Relaxed structures from a DFT study of interstitial As in Si (Fd-3m)

They can include metastable forms and reference structures, such as a clean host or a free molecule. Learned potentials proposed many of the starting structures, and made any amorphous part.

A periodic cell (AsSi256, charge -1), relaxed in HSE06:
257
Lattice="-10.8781 10.8781 10.8781 10.8781 -10.8781 10.8781 10.8781 10.8781 -10.8781" pbc="T T T"
Si 10.876 8.158 -8.156
Si 12.232 9.521 -6.798
Si 9.5 12.23 -6.803
Si 8.167 8.162 -5.45
Si 16.315 5.438 -5.438
Si 10.867 10.878 -5.439
Si 8.144 13.593 -5.436
Si 4.084 4.088 -4.084
Si 9.519 4.079 -4.079
Si 6.801 6.804 -4.093
Si 12.24 6.798 -4.077
Si 9.518 9.514 -4.077
Si 6.788 12.235 -4.068
Si 4.086 15.048 -3.983
Si 5.437 2.724 -2.722
Si 10.879 2.718 -2.719
Si 8.153 5.442 -2.726
Si 13.598 5.438 -2.72
Si 5.434 8.167 -2.737
Si 10.878 8.159 -2.718
Si 8.161 10.882 -2.719
Si 5.443 13.61 -2.705
Si 2.718 16.377 -2.658
Si 4.078 1.365 -1.36
Si 9.512 1.362 -1.362
Si 6.797 4.082 -1.363
Si 12.242 4.076 -1.36
Si 17.677 4.068 -1.351
Si 4.08 6.804 -1.373
Si 9.517 6.797 -1.363
Si 14.956 6.797 -1.358
Si 6.798 9.518 -1.37
Si 12.238 9.516 -1.357
Si 4.081 12.239 -1.361
Si 1.366 14.963 -1.347
Si 5.437 0.006 0.001
Si 21.751 0.002 -0.001
Si 2.713 2.725 -0.005
Si 8.155 2.727 0.002
Si 13.616 2.723 -0.005
Si 18.999 2.686 0.026
Si 5.433 5.444 -0.007
Si 10.874 5.438 0
Si 16.316 5.437 -0.001
Si 2.716 8.154 -0.006
Si 8.155 8.161 -0.006
Si 13.596 8.157 0.003
Si 0.002 10.87 0.001
Si 5.439 10.875 -0.005
Si 2.727 13.594 0.003
Si 0.012 16.312 0.007
Si 12.14 1.463 1.315
Si 9.506 -1.353 1.359
Si 4.08 -1.344 1.374
Si 17.612 1.304 1.383
Si 1.353 1.364 1.357
Si 6.797 1.364 1.36
Si 4.075 4.082 1.354
Si 9.476 4.122 1.366
Si 14.955 4.089 1.366
Si 1.354 6.793 1.355
Si 6.782 6.815 1.354
Si 12.234 6.798 1.36
Si -1.361 9.514 1.36
Si 4.08 9.512 1.354
Si 9.516 9.52 1.355
Si 1.384 12.212 1.358
Si 6.797 12.237 1.357
Si -1.299 14.898 1.359
Si 4.082 14.958 1.363
Si 1.362 17.681 1.368
Si 5.439 -2.715 2.724
Si 10.865 -2.701 2.721
Si 2.713 0.006 2.721
Si 8.153 0.007 2.726
Si 19.022 -0.022 2.722
Si -0.014 2.714 2.721
Si 5.434 2.722 2.715
Si 16.271 2.714 2.737
Si 10.821 2.78 2.728
Si -2.726 5.43 2.725
Si 2.713 5.436 2.716
Si 13.591 5.443 2.727
Si 8.129 5.469 2.721
Si -0.002 8.153 2.719
Si 5.431 8.163 2.719
Si 10.876 8.162 2.715
Si -2.72 10.874 2.72
Si 2.733 10.863 2.721
Si 8.158 10.879 2.717
Si 0.04 13.557 2.723
Si 5.441 13.596 2.72
Si -2.624 16.227 2.728
Si 2.722 16.316 2.723
As 15.091 -0.682 2.861
Si 13.139 0.433 3.102
Si 4.079 -4.078 4.082
Si 9.519 -4.074 4.082
Si 6.799 -1.361 4.085
Si 17.655 -1.383 4.056
Si 4.078 1.355 4.072
Si 9.503 1.37 4.091
Si 1.352 4.075 4.074
Si 6.79 4.084 4.075
Si 12.223 4.103 4.098
Si 17.66 4.073 4.078
Si -1.363 6.794 4.078
Si 4.074 6.796 4.075
Si 9.509 6.812 4.077
Si -4.081 9.517 4.08
Si 1.36 9.512 4.078
Si 6.796 9.521 4.076
Si -1.356 12.231 4.079
Si 4.083 12.234 4.08
Si 1.369 14.949 4.082
Si -4.069 14.952 4.079
Si -1.347 17.665 4.084
Si 12.091 -1.32 4.178
Si 14.885 1.552 4.239
Si 10.887 -5.427 5.44
Si 2.716 -2.718 5.438
Si 13.621 -2.663 5.374
Si 5.435 -0.003 5.437
Si 16.295 0.024 5.419
Si 2.713 2.704 5.423
Si 8.146 2.728 5.442
Si -0.004 5.436 5.438
Si 5.434 5.435 5.431
Si 10.865 5.459 5.444
Si -2.721 8.159 5.439
Si 2.719 8.154 5.438
Si 8.158 8.166 5.435
Si -5.44 10.88 5.438
Si 0 10.872 5.437
Si 5.444 10.879 5.44
Si -2.717 13.593 5.44
Si 2.725 13.592 5.441
Si 0.01 16.311 5.441
Si 8.155 -2.719 5.451
Si 10.777 0.016 5.54
Si -5.44 5.445 5.45
Si 13.56 2.863 5.59
Si 9.523 -6.792 6.796
Si 6.795 -4.084 6.803
Si 12.264 -4.046 6.762
Si 4.076 -1.361 6.799
Si 14.959 -1.337 6.785
Si 1.353 1.358 6.796
Si 6.794 1.352 6.799
Si 12.214 1.378 6.832
Si 4.08 4.049 6.77
Si -1.367 4.076 6.794
Si 9.517 4.081 6.801
Si -4.079 6.804 6.803
Si 1.361 6.792 6.796
Si 6.802 6.79 6.787
Si 12.247 6.807 6.8
Si -6.799 9.522 6.799
Si -1.362 9.517 6.797
Si 4.085 9.511 6.793
Si 9.562 9.517 6.758
Si -4.08 12.238 6.799
Si 1.357 12.235 6.795
Si 6.81 12.238 6.795
Si 4.083 14.953 6.801
Si 9.456 -1.362 6.87
Si 13.594 -5.424 8.142
Si 5.436 2.707 8.15
Si 2.725 5.396 8.117
Si 5.45 8.148 8.143
Si 10.894 8.163 8.15
Si 2.719 10.871 8.147
Si 8.228 10.88 8.098
Si 10.875 -8.154 8.162
Si 8.155 -5.446 8.164
Si 5.433 -2.721 8.161
Si 10.882 -2.725 8.153
Si 2.714 -0.002 8.157
Si 8.116 0.001 8.204
Si 13.594 0.004 8.158
Si -0.004 2.721 8.158
Si 10.864 2.728 8.185
Si -2.72 5.44 8.16
Si 8.16 5.437 8.157
Si -5.44 8.166 8.163
Si -0.003 8.156 8.153
Si -8.159 10.882 8.158
Si -2.723 10.88 8.157
Si 5.441 13.593 8.16
Si 6.898 9.502 9.419
Si 9.512 -9.513 9.523
Si 12.239 -6.788 9.508
Si 9.521 -4.084 9.516
Si 6.771 -1.365 9.546
Si 12.236 -1.362 9.514
Si -1.358 1.359 9.52
Si 4.074 1.356 9.517
Si 9.509 1.356 9.535
Si -4.078 4.086 9.529
Si 1.359 4.08 9.516
Si 6.804 4.059 9.506
Si 4.087 6.739 9.462
Si -1.36 6.8 9.52
Si 9.544 6.79 9.504
Si -9.518 9.526 9.521
Si -4.082 9.524 9.519
Si 1.355 9.521 9.508
Si 4.08 12.219 9.506
Si -6.796 6.84 9.56
Si 5.536 10.838 10.733
Si 2.675 8.055 10.782
Si 10.867 -5.45 10.88
Si 8.158 -2.725 10.879
Si 0.002 0.002 10.879
Si 5.423 0 10.893
Si -2.718 2.721 10.881
Si 2.719 2.72 10.875
Si 8.159 2.711 10.888
Si -5.437 5.448 10.888
Si -0.001 5.443 10.883
Si 5.457 5.415 10.863
Si 8.191 8.141 10.855
Si -8.161 8.185 10.903
Si -2.724 8.162 10.877
Si -0.011 10.875 10.874
Si 4.458 9.089 11.784
Si 9.501 -6.814 12.235
Si 6.8 -4.086 12.239
Si 4.075 -1.363 12.245
Si 1.362 1.362 12.237
Si 6.794 1.357 12.244
Si -1.361 4.081 12.24
Si 4.086 4.075 12.232
Si 6.95 6.654 12.199
Si -4.078 6.804 12.245
Si 9.517 9.514 12.234
Si 1.354 6.795 12.256
Si 5.599 7.965 13.524
Si 5.441 -2.723 13.597
Si 2.725 0.003 13.594
Si 0.001 2.722 13.597
Si 5.44 2.72 13.601
Si -2.718 5.443 13.602
Si 2.725 5.429 13.596
Si 1.373 -1.36 14.943
Si 4.097 6.804 14.911
Si 4.082 -4.08 14.96
Si -1.358 1.361 14.952
Si 4.078 1.363 14.96
Si -4.079 4.081 14.956
Si 1.358 4.082 14.957
Si 2.725 -2.716 16.313
Si 0.026 0.005 16.291
Si -2.716 2.725 16.314
Si 2.72 2.726 16.319
Si 5.436 5.445 16.301
Si 1.36 1.365 17.677

A periodic cell (AsSi256, charge +1), relaxed in DD-r2SCAN (8.5% exact exchange):
257
Lattice="-10.8755 10.8755 10.8755 10.8755 -10.8755 10.8755 10.8755 10.8755 -10.8755" pbc="T T T"
Si 9.51 9.519 -9.51
Si 10.873 8.157 -8.158
Si 8.167 10.858 -8.116
Si 9.516 6.798 -6.797
Si 6.797 9.504 -6.77
Si 5.438 5.429 -5.43
Si 8.161 8.146 -5.424
Si 5.435 10.868 -5.421
Si 6.797 6.788 -4.072
Si 12.251 6.784 -4.084
Si 4.071 9.507 -4.07
Si 9.525 9.507 -4.073
Si 6.798 12.23 -4.07
Si 4.073 14.955 -4.07
Si 5.436 2.726 -2.722
Si 10.867 2.717 -2.716
Si 8.159 5.429 -2.718
Si 13.61 5.419 -2.697
Si 5.436 8.149 -2.717
Si 10.89 8.144 -2.721
Si 8.162 10.868 -2.718
Si 5.437 13.594 -2.717
Si 16.339 2.746 -1.85
Si 4.074 1.374 -1.369
Si 9.513 1.359 -1.352
Si 1.358 4.079 -1.354
Si 6.798 4.071 -1.361
Si 12.233 4.059 -1.35
Si 4.075 6.789 -1.364
Si 9.526 6.785 -1.367
Si 6.8 9.508 -1.365
Si 4.075 12.232 -1.364
Si 14.814 1.22 -1.162
Si 5.438 0.023 -0.02
Si 10.874 0.002 0.007
Si 21.742 0.005 0.006
Si 2.716 2.72 0.003
Si 8.156 2.719 0.006
Si 0.002 5.441 0.004
Si 5.434 5.423 -0.012
Si 10.88 5.432 0.006
Si 2.714 8.149 -0.01
Si 8.162 8.143 -0.015
Si 13.599 8.148 0.006
Si 5.439 10.871 -0.011
Si 2.714 13.596 -0.011
Si 16.333 -0.057 0.098
Si 13.537 2.738 0.099
Si 6.802 6.774 1.333
Si 4.077 9.507 1.338
Si 9.524 9.501 1.338
Si 1.35 12.234 1.338
Si 6.802 12.23 1.342
Si 4.073 14.959 1.342
Si 1.344 17.681 1.338
Si 9.515 -1.362 1.363
Si 14.942 -1.4 1.418
Si 12.194 1.348 1.418
Si 17.68 1.35 1.426
Si 1.358 1.364 1.365
Si 6.796 1.36 1.362
Si -1.284 4.099 1.448
Si 4.078 4.076 1.361
Si 9.516 4.076 1.366
Si 14.944 4.086 1.426
Si 1.361 6.798 1.361
Si 12.238 6.792 1.366
Si -1.359 9.519 1.361
Si 10.872 -2.722 2.724
Si 2.719 0.002 2.717
Si 8.156 0 2.722
Si 13.587 -0.007 2.748
Si 5.437 2.718 2.72
Si 2.72 5.436 2.72
Si 8.155 5.438 2.719
Si 5.435 8.124 2.674
Si -0.001 8.156 2.719
Si 10.875 8.155 2.718
Si -2.721 10.877 2.72
Si 2.708 10.865 2.686
Si 8.167 10.862 2.684
Si -0.033 13.592 2.674
Si 5.441 13.598 2.691
Si -2.719 16.312 2.719
Si 2.705 16.324 2.684
Si 16.319 -2.744 2.755
Si 0.045 2.714 2.775
Si 10.85 2.725 2.755
Si 16.313 2.719 2.762
Si -2.708 5.449 2.754
Si 13.577 5.448 2.759
Si 6.806 9.465 4.011
Si 4.07 12.227 4.027
Si 1.309 14.963 4.011
Si 14.949 -4.094 4.097
Si 1.351 -1.352 4.077
Si 6.795 -1.362 4.075
Si 12.225 -1.369 4.095
Si -1.352 1.362 4.101
Si 4.079 1.359 4.079
Si 9.5 1.355 4.097
Si 14.947 1.353 4.104
Si -4.072 4.085 4.104
Si 1.39 4.083 4.113
Si 6.797 4.078 4.078
Si 12.222 4.078 4.105
Si -1.349 6.808 4.101
Si 4.083 6.796 4.07
Si 9.516 6.797 4.079
Si -4.074 9.547 4.113
Si 1.361 9.518 4.071
Si -1.361 12.24 4.07
Si -4.079 14.954 4.078
Si 5.393 10.78 5.329
Si 2.623 13.55 5.329
Si 2.716 -2.708 5.428
Si 8.145 -2.734 5.441
Si 13.587 -2.729 5.448
Si 0.004 0 5.45
Si 5.438 -0.003 5.434
Si 10.865 -0.007 5.448
Si 8.147 2.72 5.446
Si 5.438 5.439 5.434
Si 2.712 8.149 5.428
Si 8.151 8.158 5.432
Si -0.008 10.869 5.428
Si -2.718 13.595 5.434
Si 0.001 16.308 5.432
Si -2.717 2.718 5.454
Si 2.738 2.716 5.457
Si 13.586 2.717 5.455
Si -5.439 5.44 5.454
Si 0.006 5.438 5.452
Si 10.864 5.442 5.452
Si -2.719 8.163 5.452
Si -5.442 10.895 5.457
Si 6.92 12.043 6.513
Si 3.887 15.076 6.514
Si 6.765 -4.093 6.793
Si 12.222 -4.089 6.8
Si 4.078 -1.36 6.794
Si 9.505 -1.372 6.8
Si 1.367 1.358 6.804
Si 6.794 1.355 6.797
Si 12.226 1.353 6.806
Si -1.356 4.079 6.806
Si 4.09 4.08 6.804
Si 9.507 4.079 6.804
Si -4.078 6.802 6.806
Si 1.364 6.798 6.803
Si 6.796 6.798 6.793
Si 12.225 6.806 6.802
Si -6.799 9.524 6.804
Si -1.359 9.521 6.803
Si 4.081 9.494 6.789
Si 9.503 9.533 6.791
Si -4.077 12.247 6.804
Si 1.337 12.238 6.789
Si -1.359 14.953 6.793
As 6.003 14.159 6.942
Si 2.71 10.867 8.122
Si 10.879 -8.155 8.157
Si 8.116 -5.478 8.165
Si 13.589 -5.443 8.155
Si 5.439 -2.715 8.157
Si 10.866 -2.728 8.159
Si 2.725 -0.004 8.158
Si 8.152 -0.005 8.155
Si 13.588 -0.006 8.16
Si 0.006 2.718 8.159
Si 5.445 2.718 8.154
Si 10.868 2.718 8.158
Si -2.716 5.441 8.159
Si 2.725 5.439 8.157
Si 8.148 5.441 8.158
Si 13.586 5.444 8.158
Si 5.435 8.148 8.16
Si -5.439 8.163 8.159
Si 0.005 8.162 8.156
Si 10.862 8.171 8.155
Si -2.719 10.882 8.157
Si 8.137 10.892 8.178
Si 9.512 -9.491 9.528
Si 4.103 -4.082 9.529
Si 9.502 -4.092 9.51
Si 1.371 -1.37 9.513
Si 6.798 -1.361 9.522
Si 12.227 -1.367 9.512
Si -1.353 1.354 9.511
Si 4.093 1.356 9.507
Si 9.507 1.357 9.512
Si -4.077 4.08 9.512
Si 1.368 4.079 9.512
Si 6.789 4.08 9.514
Si 12.227 4.082 9.511
Si -6.803 6.804 9.511
Si -1.354 6.803 9.512
Si 4.077 6.794 9.524
Si 9.503 6.807 9.509
Si -4.079 9.525 9.512
Si 1.362 9.519 9.521
Si 6.778 9.515 9.525
Si 6.952 -6.641 9.886
Si 8.16 -2.717 10.879
Si 0.01 -0.008 10.865
Si 5.439 -0.002 10.878
Si 10.868 -0.004 10.866
Si -2.714 2.717 10.864
Si 2.742 2.72 10.855
Si 8.142 2.716 10.864
Si -5.44 5.443 10.864
Si 0.009 5.443 10.864
Si 5.437 5.437 10.882
Si 10.861 5.444 10.861
Si -8.165 8.167 10.865
Si -2.714 8.166 10.864
Si 2.721 8.156 10.882
Si 8.151 8.161 10.882
Si 8.256 -8.181 11.036
Si 5.413 -5.337 11.036
Si 4.082 -1.36 12.241
Si 1.393 1.353 12.198
Si 6.794 1.359 12.236
Si -1.349 4.079 12.212
Si 4.078 4.077 12.238
Si 9.493 4.083 12.209
Si -4.078 6.808 12.212
Si 1.357 6.797 12.239
Si 6.794 6.797 12.241
Si -6.804 9.55 12.198
Si 6.818 -4.002 12.324
Si 0.052 2.727 13.532
Si -5.43 8.209 13.532
Si 2.72 0 13.592
Si 5.437 2.719 13.596
Si -2.71 5.447 13.56
Si 2.718 5.438 13.597
Si 5.433 -2.673 13.651
Si -1.268 1.328 14.849
Si -6.829 6.889 14.85
Si -4.069 4.088 14.909
Si 4.08 -4.071 14.977
Si 1.367 -1.368 14.952
Si 4.077 1.361 14.955
Si 1.356 4.077 14.95
Si -1.367 6.79 14.952
Si -2.606 2.685 16.174
Si -5.472 5.551 16.174
Si 2.718 -2.715 16.325
Si 0.011 -0.003 16.304
Si 2.716 2.72 16.31
Si -0.016 5.426 16.316
Si 1.358 1.359 17.669
Si -1.375 4.047 17.668
Si 4.074 4.076 17.672
Si 2.715 0.007 19.033
Si 1.349 -1.348 20.388

A periodic cell (AsSi256, net moment 1 μB), relaxed in DD-r2SCAN (8.5% exact exchange):
257
Lattice="-10.8755 10.8755 10.8755 10.8755 -10.8755 10.8755 10.8755 10.8755 -10.8755" pbc="T T T"
Si 10.878 8.156 -8.153
Si 8.16 10.861 -8.16
Si 9.508 12.231 -6.797
Si 8.163 8.153 -5.443
Si 10.87 10.877 -5.436
Si 8.146 13.589 -5.436
Si 4.077 4.081 -4.078
Si 9.514 4.08 -4.081
Si 14.954 4.078 -4.077
Si 6.795 6.799 -4.086
Si 12.235 6.802 -4.081
Si 9.513 9.516 -4.078
Si 6.784 12.228 -4.085
Si 4.082 15.028 -3.996
Si 5.434 2.721 -2.72
Si 8.153 5.441 -2.723
Si 13.593 5.446 -2.725
Si 5.431 8.163 -2.731
Si 10.873 8.16 -2.72
Si 2.715 10.879 -2.717
Si 8.151 10.879 -2.723
Si 5.44 13.599 -2.712
Si 2.714 16.363 -2.667
Si 4.076 1.363 -1.359
Si 6.792 4.083 -1.364
Si 12.229 4.092 -1.373
Si 17.669 4.076 -1.356
Si 4.075 6.801 -1.367
Si 9.511 6.802 -1.364
Si 14.948 6.8 -1.359
Si 1.358 9.514 -1.36
Si 6.793 9.518 -1.367
Si 12.231 9.518 -1.359
Si 4.08 12.236 -1.36
Si 9.512 12.237 -1.361
Si 1.365 14.961 -1.344
Si 5.435 0.005 0.001
Si 2.715 2.722 -0.002
Si 8.148 2.727 -0.001
Si 13.605 2.744 -0.024
Si 19.017 2.712 0.01
Si 5.432 5.443 -0.005
Si 10.867 5.445 -0.001
Si 2.717 8.155 -0.002
Si 8.151 8.162 -0.005
Si 13.589 8.159 0.001
Si 0.002 10.869 0.004
Si 5.439 10.877 -0.002
Si 2.725 13.592 0.004
Si 0.01 16.31 0.01
Si 12.103 1.491 1.261
Si 4.079 -1.348 1.371
Si 9.499 -1.349 1.358
Si 17.657 1.344 1.375
Si 1.356 1.362 1.359
Si 6.792 1.366 1.358
Si 4.073 4.082 1.355
Si 9.46 4.134 1.358
Si 14.943 4.095 1.358
Si 1.355 6.796 1.358
Si 6.776 6.818 1.354
Si 12.228 6.802 1.358
Si -1.361 9.513 1.362
Si 4.079 9.515 1.356
Si 9.512 9.52 1.355
Si 1.383 12.211 1.358
Si 6.798 12.239 1.358
Si -1.3 14.893 1.359
Si 4.081 14.955 1.362
Si 1.364 17.677 1.366
Si -1.352 20.385 1.352
Si 5.437 -2.717 2.721
Si 10.876 -2.68 2.716
Si 2.714 0.005 2.72
Si 8.146 0.009 2.724
Si -0.008 2.716 2.719
Si 5.431 2.723 2.716
Si 16.274 2.718 2.716
Si 10.802 2.792 2.716
Si 2.714 5.437 2.717
Si 13.585 5.448 2.724
Si 8.12 5.474 2.723
Si -0.004 8.151 2.72
Si 5.428 8.166 2.719
Si 10.87 8.163 2.716
Si -2.719 10.872 2.721
Si 2.73 10.863 2.722
Si 8.157 10.88 2.717
Si 0.04 13.554 2.724
Si 5.442 13.598 2.72
Si -2.625 16.218 2.731
Si 2.722 16.313 2.721
As 14.625 -1.035 3.046
Si 13.032 0.563 3.122
Si 17.676 -1.391 4.046
Si 4.078 -4.077 4.08
Si 9.527 -4.059 4.083
Si 1.357 -1.355 4.08
Si 6.794 -1.36 4.082
Si 4.076 1.356 4.072
Si 9.492 1.377 4.087
Si 1.354 4.076 4.075
Si 6.784 4.087 4.076
Si 12.217 4.102 4.087
Si 17.653 4.067 4.083
Si -1.367 6.792 4.079
Si 4.073 6.798 4.075
Si 9.507 6.81 4.076
Si -4.08 9.516 4.08
Si 1.359 9.511 4.078
Si 6.796 9.521 4.075
Si -1.355 12.227 4.079
Si 4.083 12.235 4.078
Si -4.068 14.94 4.079
Si 1.367 14.949 4.079
Si -1.346 17.662 4.079
Si 12.072 -1.305 4.212
Si 14.899 1.522 4.212
Si 5.436 -5.437 5.44
Si 10.881 -5.428 5.439
Si 2.717 -2.715 5.435
Si 8.15 -2.715 5.449
Si 13.595 -2.698 5.403
Si 5.432 -0.003 5.435
Si 16.291 -0.002 5.403
Si 2.712 2.706 5.424
Si 8.138 2.731 5.442
Si -5.443 5.444 5.449
Si -0.005 5.435 5.436
Si 5.429 5.438 5.434
Si 10.863 5.456 5.442
Si -2.72 8.158 5.44
Si 2.716 8.153 5.437
Si 8.156 8.165 5.434
Si 0.001 10.87 5.439
Si 5.441 10.878 5.437
Si -2.715 13.585 5.44
Si 2.724 13.593 5.439
Si -5.434 16.306 5.432
Si 0.009 16.309 5.44
Si 10.753 0.033 5.561
Si 13.561 2.841 5.561
Si 9.517 -6.791 6.794
Si 6.792 -4.08 6.801
Si 12.241 -4.066 6.791
Si 4.074 -1.359 6.797
Si 14.946 -1.352 6.786
Si 1.354 1.361 6.798
Si 6.789 1.352 6.797
Si 12.213 1.381 6.836
Si -1.366 4.077 6.794
Si 4.077 4.053 6.773
Si 9.514 4.08 6.798
Si -4.077 6.802 6.801
Si 1.359 6.791 6.794
Si 6.802 6.792 6.786
Si 12.242 6.805 6.797
Si -6.799 9.52 6.797
Si -1.36 9.515 6.798
Si 4.082 9.511 6.79
Si 9.541 9.517 6.773
Si -4.084 12.234 6.794
Si 1.358 12.236 6.793
Si 6.803 12.235 6.794
Si 9.441 -1.364 6.879
Si 5.432 2.704 8.147
Si 2.717 5.397 8.12
Si 5.446 8.148 8.141
Si 10.89 8.162 8.147
Si 2.72 10.874 8.143
Si 8.197 10.876 8.12
Si 10.872 -8.151 8.158
Si 8.154 -5.439 8.159
Si 13.59 -5.433 8.153
Si 5.431 -2.717 8.159
Si 10.871 -2.722 8.164
Si 2.713 -0.001 8.156
Si 8.106 0.004 8.208
Si -0.006 2.722 8.158
Si 10.861 2.733 8.185
Si -2.718 5.439 8.159
Si 8.158 5.436 8.154
Si -5.44 8.163 8.159
Si 0 8.154 8.155
Si -8.157 10.881 8.156
Si -2.728 10.876 8.15
Si -0.002 13.596 8.152
Si 5.44 13.594 8.155
Si 9.513 -9.513 9.518
Si 12.233 -6.793 9.515
Si 9.513 -4.081 9.521
Si 6.764 -1.363 9.549
Si 4.072 1.356 9.516
Si 9.508 1.354 9.532
Si -4.076 4.081 9.521
Si 1.356 4.081 9.518
Si 6.807 4.05 9.498
Si 4.094 6.733 9.457
Si -6.794 6.83 9.549
Si -1.358 6.8 9.52
Si 9.544 6.787 9.498
Si -9.513 9.522 9.516
Si -4.082 9.521 9.516
Si 1.367 9.519 9.505
Si 6.86 9.5 9.457
Si -1.374 12.24 9.503
Si 4.075 12.227 9.505
Si 2.713 8.072 10.783
Si 5.521 10.881 10.784
Si 10.876 -10.873 10.873
Si 5.435 -5.433 10.873
Si 10.868 -5.442 10.879
Si 8.152 -2.721 10.881
Si -0.003 0.004 10.874
Si 5.416 0.001 10.895
Si -2.715 2.726 10.879
Si 2.716 2.718 10.873
Si 8.159 2.708 10.885
Si -5.436 5.442 10.881
Si 5.457 5.4 10.853
Si 0.007 5.453 10.886
Si 8.194 8.137 10.853
Si -8.158 8.178 10.895
Si -2.725 8.159 10.873
Si -0.026 10.864 10.852
Si 4.438 9.155 11.878
Si 9.506 -6.802 12.239
Si 6.793 -4.08 12.239
Si 4.066 -1.36 12.246
Si 1.356 1.362 12.234
Si 6.793 1.355 12.242
Si -1.355 4.088 12.239
Si 4.084 4.071 12.228
Si 6.961 6.633 12.179
Si -4.077 6.8 12.239
Si 1.375 6.812 12.251
Si 5.643 7.951 13.513
Si 8.143 -5.446 13.6
Si 5.435 -2.719 13.597
Si 2.714 0.004 13.595
Si 0.003 2.726 13.595
Si 5.438 2.716 13.598
Si 2.733 5.434 13.591
Si -2.711 5.451 13.6
Si 1.362 -1.358 14.948
Si 4.109 6.794 14.922
Si 4.079 -4.076 14.957
Si -1.358 1.365 14.951
Si 4.073 1.362 14.955
Si -4.074 4.086 14.954
Si 1.363 4.086 14.954
Si 2.721 -2.714 16.311
Si 0.012 0.006 16.3
Si 5.434 0.001 16.311
Si -2.717 2.724 16.312
Si 2.717 2.724 16.315
Si 1.358 1.364 17.674
